Relaxed structures from a DFT study of an adlayer of CHC on Ru(0001)

They can include metastable forms and reference structures, such as a clean host or a free molecule. Learned potentials proposed many of the starting structures, and made any amorphous part.

A slab (C10H5Ru64), relaxed in rev-vdW-DF2 with the first 32 atoms held:
79
Lattice="10.8425 0 0 -5.4212 9.3898 0 0 0 25" pbc="T T F"
Ru 0 1.565 6
Ru 2.711 1.565 6
Ru 5.421 1.565 6
Ru 8.132 1.565 6
Ru -1.355 3.912 6
Ru 1.355 3.912 6
Ru 4.066 3.912 6
Ru 6.777 3.912 6
Ru -2.711 6.26 6
Ru 0 6.26 6
Ru 2.711 6.26 6
Ru 5.421 6.26 6
Ru -4.066 8.607 6
Ru -1.355 8.607 6
Ru 1.355 8.607 6
Ru 4.066 8.607 6
Ru 1.355 0.783 8.138
Ru 4.066 0.783 8.138
Ru 6.777 0.783 8.138
Ru 9.487 0.783 8.138
Ru 0 3.13 8.138
Ru 2.711 3.13 8.138
Ru 5.421 3.13 8.138
Ru 8.132 3.13 8.138
Ru -1.355 5.477 8.138
Ru 1.355 5.477 8.138
Ru 4.066 5.477 8.138
Ru 6.777 5.477 8.138
Ru -2.711 7.825 8.138
Ru 0 7.825 8.138
Ru 2.711 7.825 8.138
Ru 5.421 7.825 8.138
Ru 8.117 1.557 10.244
Ru 1.342 3.925 10.245
Ru 6.786 3.917 10.227
Ru 0.026 6.279 10.243
Ru -4.058 8.595 10.236
Ru 1.361 8.618 10.248
Ru 4.075 8.614 10.238
Ru 0.009 1.567 10.264
Ru 2.683 1.558 10.299
Ru 5.434 1.57 10.288
Ru -1.342 3.916 10.253
Ru 4.079 3.917 10.268
Ru -2.704 6.265 10.289
Ru 2.72 6.261 10.286
Ru 5.43 6.261 10.282
Ru -1.366 8.626 10.254
Ru 9.436 0.796 12.341
Ru 8.054 3.138 12.343
Ru 6.79 0.767 12.404
Ru 4.073 0.866 12.37
Ru 2.65 3.1 12.363
Ru 5.493 3.068 12.384
Ru 0.06 3.151 12.379
Ru -1.316 5.455 12.371
Ru 4.067 5.454 12.408
Ru 1.318 5.552 12.364
Ru -2.608 7.805 12.368
Ru -0.06 7.788 12.352
Ru 2.804 7.76 12.373
Ru 5.351 7.752 12.357
Ru 1.341 0.808 12.574
Ru 6.791 5.539 12.562
C -4.002 8.512 13.598
C 1.377 8.631 13.646
C 4.046 3.942 13.662
C -0.352 1.557 13.767
C -2.39 4.716 13.798
C 4.086 2.589 13.956
C 6.646 7.199 14.014
C 1.353 7.282 13.956
C 7.31 4.092 14.134
C 0.78 2.178 14.16
H 4.054 2.092 14.932
H 1.35 6.806 14.941
H 6.808 3.769 15.043
H 6.58 6.842 15.047
H 1.242 2.473 15.099

A slab (C10H5Ru64), relaxed in rev-vdW-DF2 with the first 32 atoms held:
79
Lattice="10.8425 0 0 -5.4212 9.3898 0 0 0 25" pbc="T T F"
Ru 0 1.565 6
Ru 2.711 1.565 6
Ru 5.421 1.565 6
Ru 8.132 1.565 6
Ru -1.355 3.912 6
Ru 1.355 3.912 6
Ru 4.066 3.912 6
Ru 6.777 3.912 6
Ru -2.711 6.26 6
Ru 0 6.26 6
Ru 2.711 6.26 6
Ru 5.421 6.26 6
Ru -4.066 8.607 6
Ru -1.355 8.607 6
Ru 1.355 8.607 6
Ru 4.066 8.607 6
Ru 1.355 0.783 8.138
Ru 4.066 0.783 8.138
Ru 6.777 0.783 8.138
Ru 9.487 0.783 8.138
Ru 0 3.13 8.138
Ru 2.711 3.13 8.138
Ru 5.421 3.13 8.138
Ru 8.132 3.13 8.138
Ru -1.355 5.477 8.138
Ru 1.355 5.477 8.138
Ru 4.066 5.477 8.138
Ru 6.777 5.477 8.138
Ru -2.711 7.825 8.138
Ru 0 7.825 8.138
Ru 2.711 7.825 8.138
Ru 5.421 7.825 8.138
Ru 2.706 1.545 10.236
Ru 6.786 3.911 10.236
Ru -1.348 8.602 10.228
Ru 4.075 8.604 10.231
Ru 0.008 1.563 10.259
Ru 5.439 1.567 10.271
Ru 8.12 1.575 10.271
Ru -1.339 3.91 10.265
Ru 1.352 3.906 10.256
Ru 4.055 3.913 10.261
Ru -2.704 6.241 10.269
Ru 5.407 6.246 10.267
Ru -0.009 6.288 10.287
Ru 2.703 6.288 10.3
Ru -4.066 8.605 10.306
Ru 1.356 8.595 10.276
Ru 4.011 0.839 12.333
Ru 9.551 0.848 12.342
Ru 2.776 3.111 12.343
Ru -1.354 5.451 12.314
Ru -2.78 7.721 12.348
Ru -0.003 3.132 12.398
Ru 5.363 3.082 12.35
Ru 8.243 3.082 12.372
Ru 4.012 5.422 12.36
Ru 1.37 5.519 12.377
Ru 6.77 5.467 12.389
Ru 5.488 7.715 12.352
Ru 6.78 0.922 12.506
Ru 1.349 0.668 12.557
Ru 0.016 7.786 12.563
Ru 2.706 7.818 12.567
C 6.798 3.934 13.619
C -1.49 8.583 13.585
C 4.226 8.592 13.599
C 1.303 3.848 13.676
C 1.361 8.875 13.799
C 2.889 0.016 14.001
C 10.657 0.067 14.013
C 6.773 2.592 13.992
C 2.486 4.492 13.975
C 1.359 7.588 14.217
H 2.918 4.76 14.944
H 0.068 0.338 15.045
H 2.622 0.251 15.038
H 6.761 2.208 15.015
H 1.356 7.036 15.152

A slab (C10H5Ru64), relaxed in rev-vdW-DF2 with the first 32 atoms held:
79
Lattice="10.8425 0 0 -5.4212 9.3898 0 0 0 25" pbc="T T F"
Ru 0 1.565 6
Ru 2.711 1.565 6
Ru 5.421 1.565 6
Ru 8.132 1.565 6
Ru -1.355 3.912 6
Ru 1.355 3.912 6
Ru 4.066 3.912 6
Ru 6.777 3.912 6
Ru -2.711 6.26 6
Ru 0 6.26 6
Ru 2.711 6.26 6
Ru 5.421 6.26 6
Ru -4.066 8.607 6
Ru -1.355 8.607 6
Ru 1.355 8.607 6
Ru 4.066 8.607 6
Ru 1.355 0.783 8.138
Ru 4.066 0.783 8.138
Ru 6.777 0.783 8.138
Ru 9.487 0.783 8.138
Ru 0 3.13 8.138
Ru 2.711 3.13 8.138
Ru 5.421 3.13 8.138
Ru 8.132 3.13 8.138
Ru -1.355 5.477 8.138
Ru 1.355 5.477 8.138
Ru 4.066 5.477 8.138
Ru 6.777 5.477 8.138
Ru -2.711 7.825 8.138
Ru 0 7.825 8.138
Ru 2.711 7.825 8.138
Ru 5.421 7.825 8.138
Ru 1.358 3.908 10.223
Ru 4.042 3.922 10.24
Ru -4.074 8.605 10.232
Ru -1.356 8.615 10.243
Ru 1.357 8.639 10.244
Ru 4.065 8.6 10.228
Ru -0.016 1.581 10.285
Ru 2.721 1.568 10.253
Ru 5.413 1.566 10.28
Ru 8.164 1.558 10.308
Ru -1.321 3.909 10.295
Ru 6.783 3.918 10.26
Ru -2.724 6.267 10.286
Ru -0.023 6.269 10.271
Ru 2.724 6.261 10.302
Ru 5.42 6.261 10.266
Ru 1.389 0.759 12.334
Ru 1.332 5.557 12.334
Ru 2.593 7.827 12.339
Ru 4.035 0.787 12.409
Ru 6.755 0.876 12.381
Ru 2.804 3.11 12.351
Ru 5.35 3.076 12.35
Ru 8.181 3.099 12.369
Ru 6.757 5.449 12.406
Ru -1.376 5.567 12.364
Ru 5.485 7.739 12.352
Ru -2.808 7.766 12.374
Ru 0.039 7.802 12.359
Ru 3.974 5.54 12.547
Ru 9.483 0.794 12.583
Ru -0.041 3.145 12.588
C 1.431 4.024 13.591
C 3.991 8.473 13.593
C 6.752 3.929 13.657
C -1.381 8.656 13.654
C 0.317 1.383 13.806
C 6.722 2.573 13.955
C 2.649 4.555 14.001
C 4.215 7.165 14.003
C -1.38 7.308 13.968
C -0.798 2.026 14.232
H 6.728 2.095 14.941
H 2.977 4.691 15.039
H -1.382 6.833 14.953
H 4.314 6.811 15.037
H -1.263 2.288 15.179

A slab (C12H6Ru64), relaxed in rev-vdW-DF2 with the first 32 atoms held:
82
Lattice="10.8425 0 0 -5.4212 9.3898 0 0 0 25" pbc="T T F"
Ru 0 1.565 6
Ru 2.711 1.565 6
Ru 5.421 1.565 6
Ru 8.132 1.565 6
Ru -1.355 3.912 6
Ru 1.355 3.912 6
Ru 4.066 3.912 6
Ru 6.777 3.912 6
Ru -2.711 6.26 6
Ru 0 6.26 6
Ru 2.711 6.26 6
Ru 5.421 6.26 6
Ru -4.066 8.607 6
Ru -1.355 8.607 6
Ru 1.355 8.607 6
Ru 4.066 8.607 6
Ru 1.355 0.783 8.138
Ru 4.066 0.783 8.138
Ru 6.777 0.783 8.138
Ru 9.487 0.783 8.138
Ru 0 3.13 8.138
Ru 2.711 3.13 8.138
Ru 5.421 3.13 8.138
Ru 8.132 3.13 8.138
Ru -1.355 5.477 8.138
Ru 1.355 5.477 8.138
Ru 4.066 5.477 8.138
Ru 6.777 5.477 8.138
Ru -2.711 7.825 8.138
Ru 0 7.825 8.138
Ru 2.711 7.825 8.138
Ru 5.421 7.825 8.138
Ru 2.72 1.561 10.235
Ru 5.411 1.57 10.228
Ru 8.148 1.573 10.244
Ru -1.352 3.915 10.209
Ru 2.728 6.264 10.242
Ru 5.424 6.266 10.218
Ru 1.348 8.621 10.221
Ru -0.02 1.573 10.301
Ru 1.349 3.919 10.271
Ru 4.089 3.916 10.263
Ru 6.767 3.927 10.264
Ru -2.666 6.274 10.297
Ru 0 6.259 10.269
Ru -4.077 8.577 10.315
Ru -1.347 8.634 10.294
Ru 4.086 8.609 10.258
Ru 6.745 0.775 12.327
Ru 8.122 3.099 12.312
Ru 2.682 3.2 12.331
Ru 4.01 5.431 12.344
Ru 6.846 5.464 12.334
Ru -2.676 7.815 12.35
Ru 2.664 7.841 12.324
Ru 1.324 0.729 12.356
Ru 1.434 5.503 12.373
Ru -0.013 7.858 12.402
Ru 9.508 0.823 12.531
Ru 0.103 3.059 12.517
Ru 5.462 3.26 12.528
Ru -1.37 5.519 12.549
Ru 4.108 0.777 12.557
Ru 5.437 7.865 12.589
C 2.626 1.545 13.614
C -1.442 3.888 13.636
C 5.489 6.163 13.592
C 5.592 1.772 13.76
C 0.331 6.255 13.77
C 3.685 8.523 13.8
C 1.638 2.429 14.02
C -1.469 2.559 14.019
C 5.357 4.843 14.013
C 5.59 0.479 14.14
C -0.841 6.855 14.116
C 4.848 9.089 14.199
H 9.354 2.16 15.038
H 1.369 2.734 15.037
H 5.31 4.493 15.049
H -1.302 7.178 15.05
H 10.728 0.012 15.135
H 0.234 9.307 15.068

A slab (C12H6Ru64), relaxed in rev-vdW-DF2 with the first 32 atoms held:
82
Lattice="10.8425 0 0 -5.4212 9.3898 0 0 0 25" pbc="T T F"
Ru 0 1.565 6
Ru 2.711 1.565 6
Ru 5.421 1.565 6
Ru 8.132 1.565 6
Ru -1.355 3.912 6
Ru 1.355 3.912 6
Ru 4.066 3.912 6
Ru 6.777 3.912 6
Ru -2.711 6.26 6
Ru 0 6.26 6
Ru 2.711 6.26 6
Ru 5.421 6.26 6
Ru -4.066 8.607 6
Ru -1.355 8.607 6
Ru 1.355 8.607 6
Ru 4.066 8.607 6
Ru 1.355 0.783 8.138
Ru 4.066 0.783 8.138
Ru 6.777 0.783 8.138
Ru 9.487 0.783 8.138
Ru 0 3.13 8.138
Ru 2.711 3.13 8.138
Ru 5.421 3.13 8.138
Ru 8.132 3.13 8.138
Ru -1.355 5.477 8.138
Ru 1.355 5.477 8.138
Ru 4.066 5.477 8.138
Ru 6.777 5.477 8.138
Ru -2.711 7.825 8.138
Ru 0 7.825 8.138
Ru 2.711 7.825 8.138
Ru 5.421 7.825 8.138
Ru 2.712 1.557 10.236
Ru 1.371 3.915 10.234
Ru 6.783 3.913 10.206
Ru 0.013 6.27 10.241
Ru -4.062 8.605 10.229
Ru 1.372 8.603 10.233
Ru 0.024 1.551 10.291
Ru 5.426 1.551 10.262
Ru 8.166 1.598 10.293
Ru -1.353 3.915 10.272
Ru 4.074 3.913 10.252
Ru -2.706 6.246 10.267
Ru 5.431 6.244 10.302
Ru 2.726 6.275 10.252
Ru -1.349 8.622 10.265
Ru 4.045 8.622 10.301
Ru 6.789 0.845 12.331
Ru 9.483 0.811 12.347
Ru 5.408 3.147 12.324
Ru 1.378 5.426 12.339
Ru -2.669 7.753 12.335
Ru -0.084 7.802 12.344
Ru 0.019 3.091 12.402
Ru 2.669 3.109 12.373
Ru -1.296 5.528 12.367
Ru 5.335 7.815 12.352
Ru 1.35 0.79 12.539
Ru 4.193 0.752 12.513
Ru 4.064 5.418 12.458
Ru 6.739 5.587 12.534
Ru 8.164 3.09 12.551
Ru 2.726 7.88 12.556
C -4.13 8.509 13.594
C 1.285 8.711 13.611
C 6.75 3.819 13.675
C 2.956 1.569 13.75
C -1.175 4.199 13.769
C 2.801 6.38 13.754
C 5.606 4.474 14.039
C -3.903 7.204 14.015
C 0.081 9.259 14.021
C 1.789 2.134 14.131
C -1.258 2.884 14.112
C 2.486 5.127 14.116
H -1.22 2.317 15.043
H 2.486 4.559 15.043
H 5.186 4.699 15.02
H -3.793 6.844 15.043
H 5.163 0.012 15.051
H 1.33 2.449 15.066

A slab (C12H6Ru64), relaxed in rev-vdW-DF2 with the first 32 atoms held:
82
Lattice="10.8425 0 0 -5.4212 9.3898 0 0 0 25" pbc="T T F"
Ru 0 1.565 6
Ru 2.711 1.565 6
Ru 5.421 1.565 6
Ru 8.132 1.565 6
Ru -1.355 3.912 6
Ru 1.355 3.912 6
Ru 4.066 3.912 6
Ru 6.777 3.912 6
Ru -2.711 6.26 6
Ru 0 6.26 6
Ru 2.711 6.26 6
Ru 5.421 6.26 6
Ru -4.066 8.607 6
Ru -1.355 8.607 6
Ru 1.355 8.607 6
Ru 4.066 8.607 6
Ru 1.355 0.783 8.138
Ru 4.066 0.783 8.138
Ru 6.777 0.783 8.138
Ru 9.487 0.783 8.138
Ru 0 3.13 8.138
Ru 2.711 3.13 8.138
Ru 5.421 3.13 8.138
Ru 8.132 3.13 8.138
Ru -1.355 5.477 8.138
Ru 1.355 5.477 8.138
Ru 4.066 5.477 8.138
Ru 6.777 5.477 8.138
Ru -2.711 7.825 8.138
Ru 0 7.825 8.138
Ru 2.711 7.825 8.138
Ru 5.421 7.825 8.138
Ru 0.005 1.561 10.234
Ru -1.359 3.91 10.246
Ru 1.352 3.894 10.227
Ru 6.776 3.916 10.222
Ru 2.706 6.262 10.237
Ru -4.062 8.616 10.233
Ru 1.351 8.604 10.225
Ru 2.684 1.559 10.297
Ru 5.4 1.592 10.304
Ru 8.129 1.564 10.266
Ru 4.068 3.915 10.256
Ru 5.427 6.249 10.271
Ru -2.709 6.255 10.274
Ru -0.004 6.27 10.256
Ru -1.327 8.613 10.312
Ru 4.052 8.624 10.259
Ru 6.758 0.837 12.345
Ru 0.012 3.104 12.343
Ru 1.379 5.426 12.329
Ru 2.785 7.796 12.334
Ru 5.375 7.78 12.325
Ru 4.051 0.807 12.351
Ru 2.691 3.098 12.396
Ru 8.108 3.139 12.363
Ru -1.348 5.499 12.373
Ru 4.025 5.526 12.369
Ru -2.638 7.807 12.35
Ru 9.357 0.745 12.518
Ru 6.78 5.622 12.514
Ru 1.345 0.819 12.57
Ru 5.427 3.066 12.568
Ru -0.038 7.812 12.591
C -4.003 8.523 13.608
C 1.414 8.693 13.611
C -0.283 1.594 13.769
C 3.907 4.208 13.771
C 6.932 4.168 13.754
C 0.227 5.947 13.778
C 6.588 7.22 14.021
C 2.659 9.165 14.015
C 3.96 2.89 14.1
C 6.926 2.879 14.136
C 0.84 2.223 14.157
C -0.886 6.598 14.171
H 3.928 2.326 15.034
H 6.455 6.854 15.043
H 3.026 9.26 15.042
H 6.952 2.311 15.063
H 1.294 2.566 15.084
H -1.403 6.814 15.102

A slab (C14H7Ru64), relaxed in rev-vdW-DF2 with the first 32 atoms held:
85
Lattice="10.8425 0 0 -5.4212 9.3898 0 0 0 25" pbc="T T F"
Ru 0 1.565 6
Ru 2.711 1.565 6
Ru 5.421 1.565 6
Ru 8.132 1.565 6
Ru -1.355 3.912 6
Ru 1.355 3.912 6
Ru 4.066 3.912 6
Ru 6.777 3.912 6
Ru -2.711 6.26 6
Ru 0 6.26 6
Ru 2.711 6.26 6
Ru 5.421 6.26 6
Ru -4.066 8.607 6
Ru -1.355 8.607 6
Ru 1.355 8.607 6
Ru 4.066 8.607 6
Ru 1.355 0.783 8.138
Ru 4.066 0.783 8.138
Ru 6.777 0.783 8.138
Ru 9.487 0.783 8.138
Ru 0 3.13 8.138
Ru 2.711 3.13 8.138
Ru 5.421 3.13 8.138
Ru 8.132 3.13 8.138
Ru -1.355 5.477 8.138
Ru 1.355 5.477 8.138
Ru 4.066 5.477 8.138
Ru 6.777 5.477 8.138
Ru -2.711 7.825 8.138
Ru 0 7.825 8.138
Ru 2.711 7.825 8.138
Ru 5.421 7.825 8.138
Ru -0.016 1.584 10.241
Ru 5.406 1.556 10.241
Ru 8.16 1.568 10.238
Ru -1.366 3.89 10.227
Ru -2.715 6.291 10.249
Ru 2.741 6.25 10.248
Ru -1.354 8.605 10.229
Ru 2.744 1.549 10.267
Ru 1.349 3.894 10.261
Ru 4.06 3.935 10.252
Ru 6.792 3.922 10.263
Ru 5.404 6.236 10.256
Ru 0.009 6.276 10.253
Ru -4.042 8.586 10.281
Ru 1.34 8.584 10.254
Ru 4.045 8.62 10.267
Ru 6.788 0.741 12.33
Ru 1.373 0.813 12.344
Ru 5.415 3.07 12.301
Ru -1.391 5.514 12.322
Ru 1.328 5.489 12.309
Ru 5.431 7.836 12.313
Ru 2.653 3.091 12.357
Ru 6.844 5.467 12.364
Ru 2.697 7.86 12.357
Ru 0.052 3.172 12.535
Ru 8.065 3.182 12.538
Ru 0.081 7.739 12.525
Ru 9.448 0.703 12.566
Ru 4.057 0.85 12.589
Ru -2.829 7.872 12.629
Ru 4.075 5.449 12.831
C 0.025 1.387 13.72
C 7.935 1.662 13.738
C 4.017 3.639 13.726
C -1.235 4.056 13.701
C 5.65 6.311 13.723
C 2.567 6.385 13.734
C -1.099 8.498 13.81
C 7.964 0.364 14.116
C 1.109 2.134 14.077
C 4.535 2.405 14.093
C -2.388 4.686 14.067
C 1.263 6.642 14.09
C 6.441 7.377 14.116
C -2.201 9.146 14.218
H 4.958 2.076 15.05
H 1.588 2.382 15.024
H -2.818 4.974 15.026
H 2.486 9.197 15.049
H 0.767 6.559 15.06
H -4.385 7.888 15.084
H 2.739 0.041 15.15

A slab (C14H7Ru64), relaxed in rev-vdW-DF2 with the first 32 atoms held:
85
Lattice="10.8425 0 0 -5.4212 9.3898 0 0 0 25" pbc="T T F"
Ru 0 1.565 6
Ru 2.711 1.565 6
Ru 5.421 1.565 6
Ru 8.132 1.565 6
Ru -1.355 3.912 6
Ru 1.355 3.912 6
Ru 4.066 3.912 6
Ru 6.777 3.912 6
Ru -2.711 6.26 6
Ru 0 6.26 6
Ru 2.711 6.26 6
Ru 5.421 6.26 6
Ru -4.066 8.607 6
Ru -1.355 8.607 6
Ru 1.355 8.607 6
Ru 4.066 8.607 6
Ru 1.355 0.783 8.138
Ru 4.066 0.783 8.138
Ru 6.777 0.783 8.138
Ru 9.487 0.783 8.138
Ru 0 3.13 8.138
Ru 2.711 3.13 8.138
Ru 5.421 3.13 8.138
Ru 8.132 3.13 8.138
Ru -1.355 5.477 8.138
Ru 1.355 5.477 8.138
Ru 4.066 5.477 8.138
Ru 6.777 5.477 8.138
Ru -2.711 7.825 8.138
Ru 0 7.825 8.138
Ru 2.711 7.825 8.138
Ru 5.421 7.825 8.138
Ru 0.02 1.568 10.245
Ru 5.441 1.573 10.238
Ru 8.123 1.59 10.239
Ru 4.068 3.897 10.23
Ru 6.768 3.883 10.236
Ru -2.71 6.277 10.245
Ru 0.028 6.258 10.25
Ru -4.075 8.613 10.228
Ru 1.334 8.628 10.24
Ru 2.69 1.564 10.252
Ru -1.35 3.887 10.271
Ru 1.347 3.935 10.259
Ru 2.689 6.241 10.256
Ru 5.413 6.279 10.268
Ru -1.381 8.59 10.272
Ru 4.085 8.6 10.251
Ru 9.537 0.799 12.333
Ru -1.396 5.505 12.301
Ru 4.09 5.479 12.348
Ru 6.756 5.477 12.327
Ru 2.679 7.824 12.289
Ru 1.414 0.762 12.438
Ru 4.048 0.767 12.35
Ru 0.047 3.075 12.422
Ru 2.694 3.127 12.356
Ru -0.016 7.916 12.354
Ru 6.776 0.72 12.519
Ru 8.245 3.143 12.552
Ru 5.369 3.213 12.56
Ru -2.641 7.787 12.61
Ru 5.291 7.784 12.585
Ru 1.341 5.616 12.87
C 8.173 1.343 13.718
C 5.25 1.641 13.703
C 6.986 4.015 13.729
C -0.275 6.477 13.728
C 3.868 6.9 13.735
C 1.394 3.934 13.81
C -4.284 8.541 13.8
C 5.35 0.326 14.059
C 9.272 2.03 14.109
C 1.506 2.627 14.1
C 5.867 4.659 14.121
C -1.607 6.591 14.106
C 2.565 6.844 14.191
C -3.138 9.134 14.166
H 1.526 2.065 15.033
H -2.098 6.32 15.048
H -0.108 9.187 15.012
H 2.765 0.083 15.081
H -1.105 2.262 15.065
H 5.422 5.004 15.051
H 2.14 7.225 15.124

A slab (C16H8Ru64), relaxed in rev-vdW-DF2 with the first 32 atoms held:
88
Lattice="10.8425 0 0 -5.4212 9.3898 0 0 0 25" pbc="T T F"
Ru 0 1.565 6
Ru 2.711 1.565 6
Ru 5.421 1.565 6
Ru 8.132 1.565 6
Ru -1.355 3.912 6
Ru 1.355 3.912 6
Ru 4.066 3.912 6
Ru 6.777 3.912 6
Ru -2.711 6.26 6
Ru 0 6.26 6
Ru 2.711 6.26 6
Ru 5.421 6.26 6
Ru -4.066 8.607 6
Ru -1.355 8.607 6
Ru 1.355 8.607 6
Ru 4.066 8.607 6
Ru 1.355 0.783 8.138
Ru 4.066 0.783 8.138
Ru 6.777 0.783 8.138
Ru 9.487 0.783 8.138
Ru 0 3.13 8.138
Ru 2.711 3.13 8.138
Ru 5.421 3.13 8.138
Ru 8.132 3.13 8.138
Ru -1.355 5.477 8.138
Ru 1.355 5.477 8.138
Ru 4.066 5.477 8.138
Ru 6.777 5.477 8.138
Ru -2.711 7.825 8.138
Ru 0 7.825 8.138
Ru 2.711 7.825 8.138
Ru 5.421 7.825 8.138
Ru 2.715 1.577 10.237
Ru 5.434 1.557 10.243
Ru -1.342 3.904 10.243
Ru 6.781 3.925 10.236
Ru 0.005 6.272 10.236
Ru 2.724 6.252 10.243
Ru -4.053 8.599 10.243
Ru 4.071 8.62 10.236
Ru 0.02 1.561 10.257
Ru 8.139 1.588 10.258
Ru 1.362 3.936 10.258
Ru 4.087 3.909 10.257
Ru -2.69 6.256 10.257
Ru 5.428 6.283 10.258
Ru -1.349 8.631 10.258
Ru 1.376 8.603 10.257
Ru 6.785 0.717 12.397
Ru 9.441 0.809 12.378
Ru 0.01 3.063 12.398
Ru 2.665 3.155 12.376
Ru 4.074 5.411 12.398
Ru 6.731 5.504 12.377
Ru -2.7 7.758 12.398
Ru -0.046 7.851 12.376
Ru 1.347 0.811 12.495
Ru 4.097 0.754 12.509
Ru 8.163 3.102 12.509
Ru 5.413 3.16 12.496
Ru 1.388 5.448 12.509
Ru -1.364 5.506 12.495
Ru 5.452 7.796 12.509
Ru 2.703 7.855 12.496
C 2.816 1.61 13.71
C 5.521 1.644 13.719
C -1.256 3.99 13.719
C 6.882 3.958 13.711
C 0.105 6.305 13.71
C 2.81 6.339 13.72
C -3.966 8.684 13.718
C 4.173 8.653 13.712
C 5.482 0.354 14.111
C 1.679 2.229 14.096
C -1.295 2.7 14.111
C 5.744 4.577 14.096
C 2.772 5.05 14.111
C -1.032 6.925 14.096
C -4.005 7.394 14.11
C 3.035 9.272 14.097
H 8.012 0.161 15.052
H 9.571 2.163 15.058
H 1.237 2.508 15.052
H 2.795 4.511 15.057
H 5.301 4.857 15.051
H 6.861 6.858 15.057
H -1.473 7.203 15.052
H 0.083 9.206 15.057

A slab (C16H8Ru64), relaxed in rev-vdW-DF2 with the first 32 atoms held:
88
Lattice="10.8425 0 0 -5.4212 9.3898 0 0 0 25" pbc="T T F"
Ru 0 1.565 6
Ru 2.711 1.565 6
Ru 5.421 1.565 6
Ru 8.132 1.565 6
Ru -1.355 3.912 6
Ru 1.355 3.912 6
Ru 4.066 3.912 6
Ru 6.777 3.912 6
Ru -2.711 6.26 6
Ru 0 6.26 6
Ru 2.711 6.26 6
Ru 5.421 6.26 6
Ru -4.066 8.607 6
Ru -1.355 8.607 6
Ru 1.355 8.607 6
Ru 4.066 8.607 6
Ru 1.355 0.783 8.138
Ru 4.066 0.783 8.138
Ru 6.777 0.783 8.138
Ru 9.487 0.783 8.138
Ru 0 3.13 8.138
Ru 2.711 3.13 8.138
Ru 5.421 3.13 8.138
Ru 8.132 3.13 8.138
Ru -1.355 5.477 8.138
Ru 1.355 5.477 8.138
Ru 4.066 5.477 8.138
Ru 6.777 5.477 8.138
Ru -2.711 7.825 8.138
Ru 0 7.825 8.138
Ru 2.711 7.825 8.138
Ru 5.421 7.825 8.138
Ru -0.007 1.564 10.247
Ru 5.419 1.556 10.248
Ru 8.122 1.569 10.211
Ru 1.353 3.899 10.211
Ru -2.717 6.259 10.247
Ru 2.708 6.251 10.248
Ru 5.412 6.264 10.211
Ru -1.358 8.594 10.211
Ru 2.739 1.589 10.279
Ru -1.355 3.905 10.252
Ru 4.064 3.914 10.251
Ru 6.811 3.923 10.278
Ru 0.028 6.284 10.279
Ru -4.066 8.6 10.252
Ru 1.353 8.609 10.251
Ru 4.101 8.618 10.278
Ru 6.784 0.85 12.35
Ru 4.073 5.545 12.35
Ru 1.373 0.709 12.357
Ru 0.064 3.102 12.353
Ru 5.364 3.182 12.358
Ru -1.338 5.404 12.357
Ru -2.647 7.797 12.353
Ru 2.653 7.876 12.358
Ru 4.075 0.811 12.516
Ru 9.518 0.776 12.52
Ru 1.365 5.506 12.516
Ru 6.807 5.471 12.52
Ru 8.163 3.147 12.562
Ru 2.737 3.15 12.57
Ru 0.026 7.845 12.57
Ru 5.452 7.842 12.562
C -0.079 0.141 13.824
C 8.217 1.454 13.753
C 4.148 2.205 13.823
C 1.298 4.047 13.759
C -2.79 4.836 13.824
C 5.506 6.149 13.753
C 1.437 6.9 13.823
C -1.413 8.742 13.759
C 7.044 1.993 14.117
C 1.183 2.763 14.125
C 4.237 3.501 14.145
C -1.621 4.268 14.142
C 4.333 6.688 14.117
C -1.528 7.458 14.124
C 1.526 8.196 14.145
C -4.331 8.963 14.142
H 1.18 2.166 15.033
H 6.529 2.287 15.029
H -1.067 3.959 15.024
H 4.247 4.135 15.027
H -1.531 6.861 15.033
H 3.819 6.982 15.029
H -3.778 8.653 15.024
H 1.536 8.83 15.027

A slab (C16H8Ru64), relaxed in rev-vdW-DF2 with the first 32 atoms held:
88
Lattice="10.8425 0 0 -5.4212 9.3898 0 0 0 25" pbc="T T F"
Ru 0 1.565 6
Ru 2.711 1.565 6
Ru 5.421 1.565 6
Ru 8.132 1.565 6
Ru -1.355 3.912 6
Ru 1.355 3.912 6
Ru 4.066 3.912 6
Ru 6.777 3.912 6
Ru -2.711 6.26 6
Ru 0 6.26 6
Ru 2.711 6.26 6
Ru 5.421 6.26 6
Ru -4.066 8.607 6
Ru -1.355 8.607 6
Ru 1.355 8.607 6
Ru 4.066 8.607 6
Ru 1.355 0.783 8.138
Ru 4.066 0.783 8.138
Ru 6.777 0.783 8.138
Ru 9.487 0.783 8.138
Ru 0 3.13 8.138
Ru 2.711 3.13 8.138
Ru 5.421 3.13 8.138
Ru 8.132 3.13 8.138
Ru -1.355 5.477 8.138
Ru 1.355 5.477 8.138
Ru 4.066 5.477 8.138
Ru 6.777 5.477 8.138
Ru -2.711 7.825 8.138
Ru 0 7.825 8.138
Ru 2.711 7.825 8.138
Ru 5.421 7.825 8.138
Ru 2.701 1.571 10.234
Ru 8.122 1.57 10.234
Ru -1.365 3.918 10.234
Ru 4.055 3.918 10.234
Ru -0.01 6.266 10.234
Ru 5.411 6.266 10.234
Ru -4.076 8.613 10.234
Ru 1.345 8.613 10.234
Ru 0.029 1.548 10.273
Ru 5.451 1.547 10.273
Ru 1.385 3.895 10.273
Ru 6.806 3.895 10.273
Ru -2.681 6.243 10.273
Ru 2.74 6.242 10.273
Ru -1.325 8.59 10.273
Ru 4.096 8.591 10.273
Ru 4.023 0.807 12.356
Ru 9.445 0.807 12.355
Ru -0.044 3.155 12.355
Ru 5.377 3.155 12.354
Ru 1.313 5.502 12.356
Ru 6.734 5.502 12.355
Ru -2.754 7.85 12.355
Ru 2.667 7.85 12.354
Ru 1.236 0.853 12.547
Ru 6.657 0.852 12.548
Ru 2.59 3.198 12.549
Ru 8.012 3.198 12.547
Ru -1.475 5.547 12.548
Ru 3.947 5.547 12.548
Ru -0.12 7.893 12.549
Ru 5.301 7.893 12.548
C 2.919 1.444 13.786
C 8.34 1.445 13.785
C -1.149 3.793 13.784
C 4.273 3.793 13.784
C 0.209 6.139 13.785
C 5.63 6.139 13.785
C -3.86 8.489 13.783
C 1.563 8.488 13.784
C 1.784 2.099 14.147
C 7.205 2.1 14.147
C -2.284 4.449 14.145
C 3.138 4.449 14.146
C -0.926 6.794 14.147
C 4.495 6.794 14.147
C -4.995 9.144 14.144
C 0.428 9.143 14.146
H 5.346 0.043 15.066
H 10.766 0.043 15.065
H 1.281 2.389 15.067
H 6.702 2.391 15.067
H 2.636 4.739 15.066
H 8.056 4.739 15.065
H -1.428 7.084 15.067
H 3.993 7.086 15.066
